Relaxed structures from a DFT study of rutile TiO2 with 2 Al for Ti and 1 O vacancy in 8 formula units; lowest arrangement found, (101) film clamped to the lattice of MoO2

They can include metastable forms, forms that only their symmetry keeps from distorting, and reference structures, such as a clean host or a free molecule. Many lattices were held, and may come from another functional. Learned potentials proposed many of the starting structures, and made any amorphous part.

A crystal, started in the rutile structure (2 Al, 15 O and 6 Ti atoms), relaxed in PBEsol while clamped as a (101) film:
23
Lattice="4.702 4.9742 0.1572 4.5405 -4.7174 0.1233 -4.1914 -0.243 -5.9344" pbc="T T T"
O -2.745 1.259 -5.884
O -0.995 -1.736 -5.817
Al 2.583 2.22 -4.606
O 1.288 -0.976 -4.351
O -0.534 0.763 -4.438
O 4.018 0.84 -4.409
O 1.352 3.764 -4.421
Al 2.625 -2.487 -4.311
O 1.593 -3.372 -3.025
Ti 0.598 0.255 -3.019
O 1.857 1.636 -3.02
O 3.47 -1.524 -2.942
Ti 4.711 -0.164 -2.877
Ti 2.251 -2.591 -1.572
O 1.011 -0.958 -1.584
O 3.852 -3.877 -1.533
O 3.796 0.897 -1.457
O 5.63 -0.919 -1.352
Ti 2.347 2.276 -1.209
O 6.045 1.601 -0.048
O 3.292 3.333 0.028
Ti 4.577 4.767 0.049
Ti 4.435 -0.147 0.088

A crystal, started in the rutile structure (2 Al, 15 O and 6 Ti atoms), relaxed in r2SCAN+rVV10 while clamped as a (101) film:
23
Lattice="4.6825 4.9664 0.1571 4.5375 -4.7301 0.1206 -4.1541 -0.23 -5.9421" pbc="T T T"
O -0.964 -1.738 -5.829
Al 2.597 2.221 -4.61
O 1.308 -0.979 -4.359
O -0.522 0.763 -4.445
O 4.026 0.836 -4.414
O 1.375 3.77 -4.423
Al 2.639 -2.494 -4.318
O 1.605 -3.375 -3.035
O 3.48 -1.537 -2.952
Ti 0.606 0.251 -3.029
O 1.862 1.636 -3.033
Ti 4.723 -0.169 -2.889
Ti 2.255 -2.596 -1.574
O 1.012 -0.963 -1.588
O 3.851 -3.892 -1.535
O 3.789 0.889 -1.459
O 5.633 -0.926 -1.355
Ti 2.349 2.276 -1.213
O 1.44 1.506 0.047
O 6.025 1.593 -0.042
O 3.28 3.325 0.042
Ti 4.561 4.766 0.05
Ti 4.429 -0.155 0.082

A crystal, started in the rutile structure (2 Al, 15 O and 6 Ti atoms), relaxed in LDA while clamped as a (101) film:
23
Lattice="4.64 4.9252 0.1477 4.4979 -4.7036 0.1171 -4.0953 -0.2077 -5.8832" pbc="T T T"
O -0.932 -1.71 -5.791
Al 2.592 2.216 -4.573
O -0.5 0.772 -4.41
O 4.005 0.838 -4.382
O 1.381 3.756 -4.381
Al 2.632 -2.475 -4.277
O 1.316 -0.962 -4.314
O 1.59 -3.36 -3.006
Ti 0.612 0.256 -2.999
O 1.855 1.635 -3.002
O 3.461 -1.52 -2.915
Ti 4.704 -0.156 -2.866
Ti 2.246 -2.569 -1.556
O 1.01 -0.956 -1.57
O 3.822 -3.863 -1.531
O 3.76 0.886 -1.455
O 5.587 -0.925 -1.339
Ti 2.329 2.252 -1.2
O 5.961 1.56 -0.06
O 1.41 1.473 0.044
O 3.254 3.298 0.032
Ti 4.531 4.74 0.038
Ti 4.402 -0.15 0.069
